Relaxed point defects in Sr2ZrO4 (I4/mmm)

Each is one defect in a periodic cell, named by the atoms that it adds and removes. Nearby atoms may have rearranged, and its site needn't be the most stable one. Unless it was free, the lattice is the bulk crystal's, which may come from another functional.

Mn in place of one Zr atom (MnO36Sr18Zr8, charge +3, atomic moments summing to 2 μB), loosely relaxed in r2SCAN:
63
Lattice="-6.1804 -6.1804 -6.3762 -6.1804 6.1804 -6.3762 6.1804 -6.1804 -6.3762" pbc="T T T"
O -4.259 -4.179 -14.854
O -8.092 -4.246 -14.838
Sr -6.16 -6.189 -14.667
Sr -2.221 -6.147 -14.682
Sr -6.117 -2.182 -14.667
Sr -1.984 -1.969 -14.589
O -2.046 -8.376 -12.818
Zr -4.092 -8.235 -12.764
O -3.933 -6.179 -12.795
Zr -8.235 -4.108 -12.75
Zr -4.093 -4.122 -12.757
O -2.045 -3.994 -12.811
O 0.006 -10.477 -12.737
O -6.167 -4.221 -12.662
O -8.157 -2.064 -12.722
O -4.183 -2.059 -12.724
O 0.005 -1.893 -12.738
Zr -4.116 0 -12.717
Mn -0.007 -0.006 -12.663
O -6.189 -0.001 -12.39
Sr -2.137 -6.162 -10.855
Sr -6.102 -2.225 -10.898
Sr -1.993 -1.977 -10.898
Sr -6.136 -6.181 -10.844
O -0.069 -0.007 -10.811
O 0.014 -8.418 -10.717
O -4.142 -8.138 -10.651
O 0.029 -4.027 -10.706
O -8.798 -0.007 -10.714
O -4.116 -4.23 -10.649
O -3.807 -0.002 -10.646
O -6.186 -2.312 -8.5
O -1.91 -1.967 -8.465
O 1.892 -2.01 -8.477
O -6.195 2.265 -8.502
O -2.114 -6.186 -8.422
O 1.995 -6.193 -8.429
O -6.099 -6.171 -8.317
Sr 0.057 -3.996 -8.283
Sr -3.996 0.02 -8.273
Sr -4.196 -4.194 -8.239
Sr 4.202 -4.217 -8.22
Sr -4.192 4.188 -8.237
O -4.124 -2.154 -6.455
O -6.198 -0.003 -6.466
O -4.122 2.148 -6.46
O -4.274 -6.183 -6.384
Zr -2.016 -6.183 -6.384
O 4.252 -6.183 -6.442
O 2.003 -4.125 -6.357
Zr -6.185 -2.064 -6.439
Zr -2.06 -2.075 -6.381
O -2.173 -0.003 -6.385
Zr -6.182 2.077 -6.425
O -1.983 -4.123 -6.339
O 0.009 -1.96 -6.286
Sr 4.181 -4.202 -4.522
Sr -4.212 -4.13 -4.525
Sr 0.083 -3.947 -4.528
Sr -4.048 0.012 -4.468
Sr -4.214 4.123 -4.518
O -2.071 -1.907 -4.271
O -2.089 1.903 -4.274

Mn in place of one Zr atom (MnO36Sr18Zr8, charge +1, atomic moments summing to 2 μB), loosely relaxed in r2SCAN:
63
Lattice="-6.1804 -6.1804 -6.3762 -6.1804 6.1804 -6.3762 6.1804 -6.1804 -6.3762" pbc="T T T"
O -6.179 -6.173 -17.189
O -8.052 -4.162 -14.863
O -4.243 -4.126 -14.849
Sr -6.176 -6.176 -14.71
Sr -1.951 -6.169 -14.683
Sr -6.169 -2.302 -14.624
Sr -1.999 -1.955 -14.596
Sr -10.367 -1.918 -14.601
O -2.043 -8.471 -12.778
Zr -4.085 -8.195 -12.761
O -3.707 -6.173 -12.75
O -6.178 -4.404 -12.758
O -8.087 -2.061 -12.78
Zr 0.001 -8.279 -12.746
Zr -4.09 -4.151 -12.738
Zr 0.001 -4.058 -12.75
O -2.047 -3.862 -12.685
O -4.274 -2.06 -12.736
O -10.472 0.004 -12.745
O -1.889 0.005 -12.744
Sr -6.189 -2.298 -10.874
Sr -10.346 -1.95 -10.91
Sr -2.001 -1.907 -10.906
Sr -6.177 -6.177 -10.799
Sr -1.949 -6.174 -10.821
O -8.099 -4.109 -10.658
O -8.55 -0.016 -10.708
O -3.815 0.024 -10.701
O -0.032 -8.09 -10.642
O 0.057 -4.236 -10.64
O -4.317 -4.145 -10.643
O -1.934 -2.027 -8.47
O 1.886 -2.011 -8.483
O -6.139 -1.925 -8.475
O -6.236 1.961 -8.477
O -2.428 -6.158 -8.431
O 2.427 -6.195 -8.427
O -6.18 -6.173 -8.325
Sr -4.223 -0.005 -8.302
Sr -4.174 -4.213 -8.215
Sr 4.182 -4.248 -8.219
Sr -0.004 -3.874 -8.238
O 0 -6.134 -6.457
Mn -6.179 -6.171 -6.392
Zr -2.03 -6.176 -6.385
Zr 2.033 -6.175 -6.38
O -6.177 -4.24 -6.378
O -1.953 -4.105 -6.364
O 1.952 -4.104 -6.393
Zr -2.092 -2.015 -6.361
O 0.001 -1.798 -6.39
O -6.182 0.015 -6.379
O -2.467 0.007 -6.362
Zr -2.087 2.028 -6.389
O -4.13 2.314 -6.426
O -6.177 4.263 -6.379
O -4.135 -2.285 -6.324
Sr -4.165 -4.255 -4.535
Sr 4.171 -4.233 -4.54
Sr 0.007 -3.879 -4.505
Sr -4.232 0.012 -4.441
O -1.86 -2.024 -4.269
O 1.9 -2.033 -4.282

Mn in place of one Zr atom (MnO36Sr18Zr8, charge -1, atomic moments summing to 3.8 μB), loosely relaxed in r2SCAN:
63
Lattice="-6.1804 -6.1804 -6.3762 -6.1804 6.1804 -6.3762 6.1804 -6.1804 -6.3762" pbc="T T T"
O -7.708 -4.141 -14.896
O -4.116 -3.941 -14.778
Sr -2.08 -5.953 -14.655
Sr -6.16 -2.1 -14.698
Sr -2.067 -2.033 -14.627
Sr -10.384 -1.795 -14.574
O -2.059 -8.298 -13.298
O -3.985 -6.178 -12.959
O -8.2 -2.053 -12.951
Zr -4.093 -8.233 -12.899
O -2.11 -0.131 -12.813
O -0.097 -10.368 -12.746
Zr -8.226 0.032 -12.666
Zr -4.13 -0.038 -12.674
Zr -4.126 -4.118 -12.614
O -6.188 -4.229 -12.534
O -2.038 -3.996 -12.546
O -6.178 0.031 -12.407
O -4.222 -2.084 -12.287
Sr -2.004 -10.337 -10.869
Sr -6.443 -2.134 -10.854
Sr -1.861 -1.909 -10.929
O -0.303 -8.172 -10.76
Sr -6.159 -6.2 -10.832
Sr -2.067 -6.184 -10.837
O 0.282 -4.203 -10.757
O -0.01 -0.003 -10.78
O -3.938 -8.24 -10.733
O -4.107 -4.638 -10.598
O -8.413 -0.419 -10.581
O -3.928 0.392 -10.586
O -5.755 -2.184 -8.535
O 1.527 -2.045 -8.522
O -6.599 2.174 -8.537
O 1.892 -6.417 -8.397
O -6.165 -6.183 -8.353
O -1.912 -5.935 -8.39
O -2.064 -2.247 -8.395
Sr -0.01 -4.097 -8.313
Sr -4.095 -0.238 -8.278
Sr -0.008 -0.007 -8.255
Sr 4.216 -4.394 -8.209
Sr -4.108 -4.154 -8.244
O -4.117 2.121 -6.908
O 2.066 -4.131 -6.567
O -6.179 -0.002 -6.571
O -2.199 -0.008 -6.584
Zr -6.214 -2.103 -6.457
Zr -2.079 2.045 -6.519
Zr -6.144 2.1 -6.458
O -4.068 -6.075 -6.412
O -6.084 4.18 -6.367
O -4.145 -2.175 -6.155
Zr -2.057 -2.069 -6.231
O 0.009 -1.988 -6.173
O -1.997 -4.101 -5.885
Sr -4.333 -4.274 -4.555
Sr 0.268 -4.049 -4.481
Sr -4.101 0.015 -4.463
Sr -4.165 4.136 -4.495
O -2.262 2.079 -4.359
O -2.055 -1.534 -4.22
Mn 0.001 -0.005 -0.006

Mn in place of one Zr atom (MnO36Sr18Zr8, charge -3), loosely relaxed in r2SCAN:
63
Lattice="-6.1804 -6.1804 -6.3762 -6.1804 6.1804 -6.3762 6.1804 -6.1804 -6.3762" pbc="T T T"
O -6.177 -6.173 -16.977
O -8.1 -4.206 -14.863
O -4.249 -4.179 -14.858
Sr -6.18 -6.172 -14.595
Sr -2.052 -6.177 -14.607
Sr -6.167 -2.113 -14.612
Sr -10.493 -1.839 -14.584
Sr -1.872 -1.844 -14.585
Zr -4.112 -8.24 -12.761
O -2.06 -8.224 -12.761
O -4.049 -6.173 -12.755
Zr -8.25 -4.107 -12.76
O -6.18 -4.094 -12.755
O -8.247 -2.061 -12.787
O -6.179 -0.017 -12.75
O 0 -10.326 -12.748
Zr -4.11 -4.107 -12.745
O -2.059 -4.127 -12.744
O -4.118 -2.061 -12.724
Sr -6.179 -6.17 -10.913
Sr -2.042 -6.177 -10.9
Sr -6.205 -2.119 -10.893
Sr -10.477 -1.84 -10.919
Sr -1.859 -1.839 -10.922
O 0.001 -8.19 -10.632
O -8.104 -4.16 -10.649
O -4.255 -4.209 -10.642
O 0.004 -4.118 -10.631
O -8.323 -0.027 -10.626
O -4.041 0.061 -10.625
O -6.18 -6.172 -8.532
O 2.138 -6.192 -8.504
O -2.134 -6.135 -8.505
O -6.165 -2.034 -8.498
O -1.951 -1.974 -8.481
O 1.938 -1.962 -8.488
O -6.194 2.076 -8.499
Sr -4.303 -4.327 -8.212
Sr 4.307 -4.333 -8.209
Sr -0.01 -4.068 -8.238
Sr -4.123 -0.007 -8.231
Mn -6.179 -6.171 -6.376
O -4.161 -6.166 -6.379
Zr -2.111 -6.174 -6.379
Zr 2.113 -6.176 -6.375
O 4.165 -6.17 -6.375
O -2.024 -4.104 -6.351
O 2.03 -4.104 -6.404
Zr -6.179 -2.116 -6.377
Zr -2.064 -2.06 -6.367
O -4.117 -2.04 -6.366
O 0.002 -2.037 -6.379
O -6.184 0.007 -6.387
O -2.122 0.009 -6.37
O -4.119 2.042 -6.386
Zr -6.179 2.132 -6.379
O -6.175 4.165 -6.374
Sr -4.305 -4.336 -4.544
Sr 4.294 -4.333 -4.542
Sr 0.027 -4.06 -4.514
Sr -4.137 -0.009 -4.523
O -1.938 -1.953 -4.265
O 1.941 -1.987 -4.273

Mn in place of one Zr atom (MnO36Sr18Zr8, atomic moments summing to 2.9 μB), relaxed in r2SCAN:
63
Lattice="-6.1804 -6.1804 -6.3762 -6.1804 6.1804 -6.3762 6.1804 -6.1804 -6.3762" pbc="T T T"
O -6.177 -6.171 -17.171
O -8.058 -4.171 -14.866
O -4.239 -4.134 -14.849
Sr -6.178 -6.174 -14.703
Sr -1.946 -6.171 -14.671
Sr -6.168 -2.273 -14.63
Sr -10.346 -1.887 -14.595
Sr -2.016 -1.921 -14.588
O -2.046 -8.475 -12.782
Zr -4.093 -8.194 -12.764
O -6.178 -4.41 -12.756
O -8.081 -2.067 -12.785
Mn 0.002 -12.354 -12.745
O -0.001 -10.425 -12.746
Zr 0.001 -8.294 -12.747
O -3.709 -6.171 -12.748
Zr -4.095 -4.15 -12.737
O -2.047 -3.858 -12.685
O -4.276 -2.064 -12.736
O 0.004 -1.918 -12.744
O -10.422 0.002 -12.744
O -1.936 0.008 -12.742
Sr -6.188 -2.27 -10.872
Sr -10.322 -1.923 -10.918
Sr -2.026 -1.883 -10.911
Sr -6.177 -6.177 -10.801
Sr -1.939 -6.171 -10.836
O -0.034 -8.085 -10.653
O 0.055 -4.249 -10.65
O -8.102 -4.115 -10.657
O -8.449 -0.022 -10.688
O -3.908 0.031 -10.683
O -4.31 -4.149 -10.64
O -2.33 -6.154 -8.462
O 2.333 -6.196 -8.457
O -1.941 -2.021 -8.473
O 1.892 -2.002 -8.488
O -6.14 -1.918 -8.467
O -6.238 1.95 -8.469
O -6.181 -6.173 -8.323
Sr -4.23 -0.003 -8.292
Sr 4.159 -4.276 -8.215
Sr -4.159 -4.247 -8.208
Sr -0.006 -3.901 -8.243
O 0.001 -6.139 -6.456
Zr -2.039 -6.176 -6.392
Zr 2.042 -6.173 -6.388
O -1.941 -4.1 -6.361
O 1.94 -4.097 -6.398
Zr -2.086 -2.014 -6.362
O -0.001 -1.783 -6.39
O -6.179 0.012 -6.381
O -2.469 0.008 -6.363
Zr -2.081 2.027 -6.391
Zr -6.178 2.131 -6.373
O -4.129 2.318 -6.429
O -4.134 -2.294 -6.322
Sr -4.145 -4.282 -4.539
Sr 4.147 -4.253 -4.544
Sr 0.006 -3.901 -4.503
Sr -4.237 0.006 -4.456
O -1.869 -2.011 -4.266
O 1.907 -2.032 -4.281

Mn in place of one Zr atom (MnO36Sr18Zr8, charge +2, atomic moments summing to 1.1 μB), relaxed in r2SCAN:
63
Lattice="-6.1804 -6.1804 -6.3762 -6.1804 6.1804 -6.3762 6.1804 -6.1804 -6.3762" pbc="T T T"
O -6.14 -6.159 -17.179
O -4.113 -8.137 -14.759
O -7.616 -4.106 -14.845
Sr -6.06 -6.175 -14.674
Sr -2.074 -6.164 -14.692
O -4.083 -4.146 -14.741
Sr -5.987 -2.157 -14.642
Sr -2.049 -1.955 -14.627
Sr -10.474 -1.815 -14.62
O -0.004 -6.176 -12.755
O -6.19 -4.232 -12.779
Zr -0.005 -4.047 -12.756
O -8.307 -2.065 -12.767
Zr -4.05 -8.227 -12.697
Zr -4.034 -4.124 -12.66
O -4.081 -2.063 -12.689
O -6.189 -0.078 -12.727
Zr -4.113 0.007 -12.698
O -3.819 -6.175 -12.62
O -2.045 -8.389 -12.274
O -2.028 -4.007 -12.21
Sr -1.845 -6.213 -10.888
Sr -6.372 -2.179 -10.875
Sr -10.348 -1.925 -10.892
Sr -1.896 -1.806 -10.897
O 0.4 -8.191 -10.708
O -4.758 -4.134 -10.668
O 0.463 -4.124 -10.714
O -8.466 0.021 -10.723
O -3.855 0.063 -10.61
O -2.312 -6.153 -8.522
O -1.463 -2.04 -8.484
O 2.227 -6.203 -8.41
O -6.595 -2.002 -8.442
O -6.645 2.048 -8.431
Sr -4.299 -4.362 -8.27
Sr 4.146 -4.246 -8.25
Sr 0.131 -4.008 -8.286
Sr -4.358 -0.021 -8.257
O -4.149 -2.211 -6.878
O -4.162 2.176 -6.934
Zr -2.145 -2.047 -6.459
O -2.373 0.004 -6.543
Zr -2.162 2.054 -6.469
Mn -6.191 -6.165 -6.391
O -4.274 -6.155 -6.423
Zr -2.084 -6.175 -6.43
O 4.256 -6.155 -6.356
O -6.19 -4.234 -6.39
O -1.995 -4.106 -6.403
O 1.989 -4.105 -6.39
Zr -6.187 -2.132 -6.388
O -0.005 -1.883 -6.372
O -6.189 4.255 -6.387
Sr 4.289 -4.354 -4.5
Sr -4.153 -4.23 -4.513
Sr -0.145 -4.01 -4.487
Sr -4.121 0.001 -4.452
Sr -0.142 0.002 -4.467
O -2.101 -1.966 -4.39
O -2.083 1.982 -4.394
O 1.461 -2.042 -4.286
O -0.062 0.015 -1.964

Mn in place of one Zr atom (MnO36Sr18Zr8, charge -2, atomic moments summing to 1 μB), loosely relaxed in r2SCAN:
63
Lattice="-6.1804 -6.1804 -6.3762 -6.1804 6.1804 -6.3762 6.1804 -6.1804 -6.3762" pbc="T T T"
O -7.715 -4.14 -14.888
O -4.092 -3.91 -14.767
Sr -6.149 -2.102 -14.664
Sr -2.09 -5.932 -14.633
Sr -1.993 -1.982 -14.617
Sr -10.461 -1.801 -14.575
O -2.069 -8.232 -13.277
O -4.089 -6.177 -12.962
Zr -4.094 -8.251 -12.887
O -8.278 -2.055 -12.949
O -2.032 -0.07 -12.76
O -0.061 -10.329 -12.739
Zr -8.28 0.019 -12.673
Zr -4.078 -0.033 -12.675
Mn 0.005 -0.005 -12.738
Zr -4.108 -4.098 -12.607
O -6.176 -4.071 -12.55
O -2.03 -4.089 -12.547
O -6.18 -0.005 -12.529
O -4.106 -2.066 -12.261
Sr -1.962 -10.382 -10.871
Sr -6.411 -2.102 -10.871
Sr -1.768 -1.885 -10.936
Sr -2.094 -6.197 -10.834
O -3.942 -8.224 -10.73
O -0.3 -8.179 -10.733
O 0.297 -4.208 -10.733
O -4.125 -4.643 -10.612
O -8.37 -0.419 -10.575
O 0.002 -0.007 -10.63
O -3.984 0.401 -10.577
O -6.167 -6.18 -8.466
O -5.787 -2.193 -8.544
O 1.539 -2.067 -8.512
O -6.563 2.184 -8.544
O 1.974 -6.44 -8.394
O -1.981 -5.917 -8.392
O -2.065 -2.244 -8.384
Sr -0.018 -4.098 -8.289
Sr -4.076 -0.267 -8.257
Sr 4.282 -4.398 -8.199
Sr -4.207 -4.23 -8.243
Sr -0.012 -0.031 -8.227
O -4.107 2.014 -6.883
O 2.09 -4.137 -6.561
O -6.198 -0.006 -6.572
O -2.074 -0.011 -6.566
Zr -2.079 2.058 -6.513
O -4.144 -6.122 -6.377
Zr -6.219 -2.108 -6.443
Zr -6.137 2.096 -6.444
O -6.107 4.137 -6.362
O -4.146 -2.076 -6.169
Zr -2.066 -2.095 -6.222
O 0.003 -2.109 -6.167
O -2.07 -4.125 -5.884
Sr -4.406 -4.309 -4.557
Sr 0.242 -4.087 -4.495
Sr -4.064 0.018 -4.458
Sr -0.005 -0.004 -4.506
Sr -4.216 4.195 -4.493
O -2.227 2.04 -4.35
O -2.049 -1.555 -4.227

One interstitial Cu atom (CuO36Sr18Zr9, charge +1), loosely relaxed in r2SCAN:
64
Lattice="-6.1804 -6.1804 -6.3762 -6.1804 6.1804 -6.3762 6.1804 -6.1804 -6.3762" pbc="T T T"
O -6.181 -5.977 -17.179
O -4.487 -4.14 -14.895
Sr -1.999 -6.233 -14.663
Sr -2.032 -1.986 -14.666
Sr -6.256 -6.027 -14.622
Sr -6.266 -2.237 -14.623
O -2.039 -4.102 -13.291
O -2.063 -8.342 -12.984
Zr -4.093 -4.125 -12.924
O -4.032 -6.181 -12.78
O -6.196 -4.128 -12.774
O -4.069 -2.066 -12.805
Zr -0.008 -4.121 -12.719
Zr -8.181 -0.013 -12.719
Zr -4.149 -0.013 -12.74
O -0.011 -6.203 -12.566
O -8.372 -2.059 -12.575
O 0.053 -2.039 -12.592
O -6.161 -0.106 -12.325
Sr -6.096 -6.002 -10.852
Sr -6.093 -2.222 -10.854
Sr -10.358 -1.77 -10.88
O -0.046 -8.474 -10.796
Sr -1.862 -6.747 -10.827
Sr -1.817 -1.503 -10.82
O -3.746 -8.368 -10.675
O -3.739 0.098 -10.678
O -8.576 0.164 -10.652
O -4.285 -4.122 -10.649
Cu -2.476 -4.118 -10.633
O -0.667 -4.081 -10.646
O -7.781 -4.086 -10.525
O -6.102 -1.523 -8.566
O 1.903 -6.068 -8.48
O 1.845 -2.177 -8.476
O -1.754 -6.431 -8.414
O -1.883 -1.748 -8.394
O -5.726 2.045 -8.367
Sr 0.035 -4.189 -8.338
Sr 3.831 -4.132 -8.291
Sr -4.046 0.041 -8.272
O -2.148 2.046 -8.31
Sr -4.082 4.042 -8.273
Sr -3.93 -4.074 -8.179
O -6.18 -4.118 -7.038
Zr -6.145 -6.142 -6.624
O 4.133 -6.084 -6.577
O -4.084 -6.018 -6.578
O -1.836 -4.114 -6.586
Zr -6.162 -2.102 -6.605
O -4.102 -2.185 -6.513
O 1.871 -4.125 -6.363
Zr 2.021 -2.059 -6.385
Zr -1.997 -2.047 -6.322
Zr -2.128 2.058 -6.16
O -2.165 0.002 -6.127
O 0.018 -1.923 -5.945
O -4.184 2.04 -5.747
Sr -4.16 -4.131 -4.503
Sr 0.06 -4.112 -4.45
Sr 4.094 -4.125 -4.485
Sr -4.187 -0.304 -4.513
O -2.401 -2.263 -4.263
O 0.041 -0.545 -2.202

One interstitial Cu atom (CuO36Sr18Zr9, charge +3), loosely relaxed in r2SCAN:
64
Lattice="-6.1804 -6.1804 -6.3762 -6.1804 6.1804 -6.3762 6.1804 -6.1804 -6.3762" pbc="T T T"
O -6.163 -6.078 -17.113
O -4.302 -8.021 -14.887
O -3.952 -4.18 -14.765
Sr -2.06 -6.236 -14.722
Sr -2.06 -1.972 -14.668
Sr -6.045 -2.222 -14.571
O -8.237 -2.05 -13.251
O -2.06 -8.56 -12.884
Zr -4.076 -4.143 -12.75
Zr -0.045 -4.144 -12.753
O -4.23 -2.067 -12.706
O -3.785 -6.206 -12.646
O -0.333 -6.206 -12.644
O -6.116 -4.213 -12.621
O -2.059 -3.71 -12.244
Sr -5.95 -6.233 -10.859
Sr 1.829 -6.233 -10.858
Sr -10.262 -1.993 -10.893
Sr -6.221 -1.99 -10.89
Sr -2.062 -6.986 -10.817
Sr -2.062 -1.543 -10.847
O -8.244 -0.189 -10.829
O -8.241 -3.513 -10.686
O -4.139 0.108 -10.734
O -0.055 -8.422 -10.648
O -3.918 -4.244 -10.552
O -0.199 -4.239 -10.552
Cu -2.058 -4.359 -10.491
O -2.058 -5.378 -8.957
O 2.341 -6.324 -8.535
O -5.991 -1.845 -8.509
Sr 4.122 -4.326 -8.374
O -2.062 -1.833 -8.369
O -2.059 1.663 -8.372
O -6.344 1.996 -8.391
Sr -4.09 -0.022 -8.284
Sr -0.03 -0.023 -8.284
Sr -3.995 -3.934 -8.158
Sr -0.126 -3.935 -8.156
Sr -4.248 3.951 -8.193
O -4.07 -6.235 -6.77
O -0.051 -6.231 -6.763
O -5.966 -4.125 -6.575
O 1.851 -4.124 -6.582
Zr -6.134 -6.164 -6.48
Zr 2.014 -6.164 -6.476
Zr -6.182 -2.099 -6.502
Zr 2.062 -2.099 -6.504
Zr -2.06 -6.163 -6.425
O -2.063 -4.099 -6.414
O 4.121 -6.06 -6.334
O -4.134 -1.899 -6.259
O 0.014 -1.899 -6.265
Zr -2.059 2.042 -6.292
O -6.072 4.114 -6.339
Zr -2.06 -1.97 -6.202
O -4.184 1.968 -6.245
O -2.061 0.05 -5.794
Sr 4.123 -4.231 -4.482
Sr -4.139 -4.028 -4.471
Sr 0.022 -4.034 -4.473
O 2.107 -2.237 -4.273
O -2.055 -2.474 -4.225
O -0.285 -0.135 -2.162

One interstitial Cu atom (CuO36Sr18Zr9, charge +2, atomic moments summing to 0.9 μB), loosely relaxed in r2SCAN:
64
Lattice="-6.1804 -6.1804 -6.3762 -6.1804 6.1804 -6.3762 6.1804 -6.1804 -6.3762" pbc="T T T"
O -4.464 -4.129 -14.837
Sr -2.086 -6.315 -14.658
Sr -2.095 -1.933 -14.65
Sr -6.163 -6.102 -14.626
Sr -6.148 -2.145 -14.622
O -2.076 -4.143 -13.227
O -8.24 -2.03 -12.953
O -2.074 -8.209 -12.814
Zr -4.081 -4.12 -12.758
Zr -0.067 -4.119 -12.778
O -4.094 -2.06 -12.772
O -0.036 -10.299 -12.66
Zr -0.016 -8.228 -12.743
O -4.139 -6.177 -12.741
Zr -4.131 -0.007 -12.732
O -6.162 -4.098 -12.523
Sr -2.059 -6.399 -10.942
Sr -10.256 -1.998 -10.909
Sr -6.33 -2 -10.913
Sr -2.05 -1.825 -10.948
O -0.062 -8.224 -10.658
O -0.412 -4.082 -10.655
O -8.308 -0.29 -10.697
O 0.026 -0.069 -10.671
O -4.061 0.005 -10.65
O -4.015 -8.275 -10.647
O -3.637 -4.106 -10.622
Cu -2.08 -4.098 -9.292
O -2.004 -5.836 -8.554
O 2.073 -6.093 -8.486
O -6.276 -6.014 -8.508
O -2.03 -2.359 -8.548
O -6.262 -2.187 -8.5
O 2.064 -2.137 -8.485
O -5.861 2.042 -8.491
O -2.045 2.032 -8.479
Sr -4.599 -4.113 -8.289
Sr 0.452 -4.122 -8.291
Sr 4.105 -4.116 -8.256
Sr -4.157 0.094 -8.244
Sr -4.166 4.009 -8.241
O -4.137 -6.156 -6.499
O -4.139 -2.092 -6.455
O -2.062 -0.025 -6.542
O -6.237 4.124 -6.465
O 4.11 -6.182 -6.412
Zr 6.165 -6.187 -6.385
Zr -2.079 -6.124 -6.389
O -0.011 -6.145 -6.379
Zr -2.08 -2.115 -6.371
O -0.014 -2.108 -6.369
Zr 2.045 -2.047 -6.357
O -6.198 0.002 -6.4
Zr -2.071 2.067 -6.383
O 2.077 -4.119 -6.323
O -4.153 2.082 -6.218
O -2.09 -4.121 -5.985
Sr -4.253 -4.131 -4.491
Sr 0.105 -4.127 -4.502
Sr 4.089 -4.098 -4.506
Sr -4.039 -0.035 -4.535
Sr -0.164 -0.031 -4.539
O -2.108 -1.769 -4.307
O -2.093 2.041 -4.291

One interstitial Cu atom (CuO36Sr18Zr9, charge -1), relaxed in r2SCAN:
64
Lattice="-6.1804 -6.1804 -6.3762 -6.1804 6.1804 -6.3762 6.1804 -6.1804 -6.3762" pbc="T T T"
O -6.16 -5.905 -17.204
O -4.215 -7.948 -14.813
O -8.107 -4.227 -14.835
O -4.308 -4.119 -14.824
Sr -2.088 -6.101 -14.652
Sr -6.119 -6.004 -14.678
Sr -6.113 -2.193 -14.667
Sr -2.115 -2.109 -14.655
O -2.083 -4.103 -13.104
O -2.093 -8.416 -12.884
O -6.208 -4.079 -12.809
Zr -4.112 -4.103 -12.724
O -8.406 -2.056 -12.699
O -4.062 -6.169 -12.563
O -4.037 -2.041 -12.585
O -0.103 -6.194 -12.5
Zr -0.077 -4.11 -12.452
O -0.021 -2.019 -12.524
O -6.201 -0.117 -12.357
Sr -2.061 -10.294 -10.882
Sr -6.226 -5.981 -10.858
Sr -6.249 -2.194 -10.866
Sr -10.285 -1.969 -10.867
O -0.001 -8.488 -10.807
Sr -1.977 -6.793 -10.772
Sr -1.944 -1.389 -10.769
O -3.824 -8.47 -10.655
Cu -2.418 -4.08 -10.66
O -8.528 0.202 -10.722
O -3.842 0.238 -10.675
O -4.545 -4.095 -10.587
O 0.885 -4.122 -10.603
O -8.079 -3.97 -10.623
O -6.255 -1.489 -8.558
Sr -0.163 -4.106 -8.506
O 2.003 -6.46 -8.448
O -1.552 -6.399 -8.443
O -1.663 -1.73 -8.391
O -6.131 2.06 -8.446
Sr 3.836 -4.107 -8.285
Sr -3.976 -4.033 -8.251
Sr -4.332 0.2 -8.294
Sr -4.368 3.923 -8.276
O -6.179 -4.095 -7.039
O -4.118 -6.051 -6.719
O 1.777 -4.107 -6.662
Zr -6.184 -6.132 -6.598
O -1.961 -4.097 -6.634
Zr -6.202 -2.07 -6.58
O -4.124 -2.056 -6.633
O -4.166 2.027 -6.578
O 4.101 -5.966 -6.499
Zr -2.044 -6.201 -6.443
Zr 1.979 -6.166 -6.383
Zr 1.972 -2.051 -6.378
Zr -2.035 -2.001 -6.369
Zr -2.131 2.064 -6.387
O -2.132 0.025 -6.059
O -0.015 -1.931 -5.931
Sr -4.132 -4.133 -4.511
Sr -0.162 -4.122 -4.503
Sr -4.195 -0.133 -4.501
O -2.344 -2.374 -4.309
O -0.119 -0.55 -2.194

One interstitial K atom (KO36Sr18Zr9, charge +1), loosely relaxed in r2SCAN:
64
Lattice="-6.1804 -6.1804 -6.3762 -6.1804 6.1804 -6.3762 6.1804 -6.1804 -6.3762" pbc="T T T"
O -6.264 -6.063 -17.105
O -8.053 -4.084 -14.879
O -3.945 -4.081 -14.777
Sr -6.25 -6.071 -14.657
Sr -2.125 -6.041 -14.699
Sr -6.247 -2.105 -14.678
Sr -2.114 -2.089 -14.712
Sr -10.289 -1.982 -14.691
O -0.225 -10.284 -12.979
O -2.075 -8.116 -12.985
O -4.238 -6.169 -12.762
O -6.209 -4.026 -12.828
Zr -4.112 -4.108 -12.674
Zr -0.041 -4.114 -12.735
O -3.991 -2.055 -12.658
O -0.02 -2.042 -12.669
O -6.188 -0.108 -12.677
Zr -4.147 -0.01 -12.749
O -8.404 -2.023 -12.64
O -2.07 -4.292 -12.285
Sr -2.013 -6.626 -10.972
Sr -2.02 -1.558 -10.95
Sr -6.264 -6.063 -10.948
Sr -6.272 -2.161 -10.941
O -8.308 0.334 -10.753
O -3.846 -8.325 -10.707
O -0.09 -8.317 -10.749
O 0.408 -4.122 -10.656
O -3.873 0.143 -10.683
O -4.537 -4.14 -10.619
K -2.072 -4.1 -9.624
O -6.031 -1.95 -8.565
O -2.038 -6.54 -8.546
O 1.992 -6.15 -8.494
O 1.967 -2.14 -8.504
O -2.025 -1.673 -8.547
O -6.605 2.098 -8.423
Sr -4.566 -4.111 -8.251
Sr 3.982 -4.098 -8.264
Sr -4.11 -0.055 -8.295
Sr 0.408 -4.131 -8.234
O -1.857 -4.114 -6.898
O -4.163 2.077 -6.695
O 4.111 -6.183 -6.568
Zr -2.08 -6.133 -6.47
O -4.142 -5.94 -6.452
O -4.131 -2.276 -6.457
Zr -2.07 -2.086 -6.482
Zr -6.193 -2.044 -6.482
O 2.086 -4.115 -6.433
Zr 2.022 -2.027 -6.397
O -6.072 -0.004 -6.356
Zr -2.121 2.087 -6.441
O -2.139 0.003 -6.302
O -0.015 -2.056 -6.239
Sr -4.121 -4.094 -4.48
Sr -0.187 -4.096 -4.487
Sr 4.099 -4.099 -4.529
Sr -4.135 0.034 -4.544
Sr -4.177 4.094 -4.532
O -2.171 -2.32 -4.379
O -2.088 2.061 -4.308
O 0.116 -0.138 -2.176
Zr -0.016 0.016 -0.088
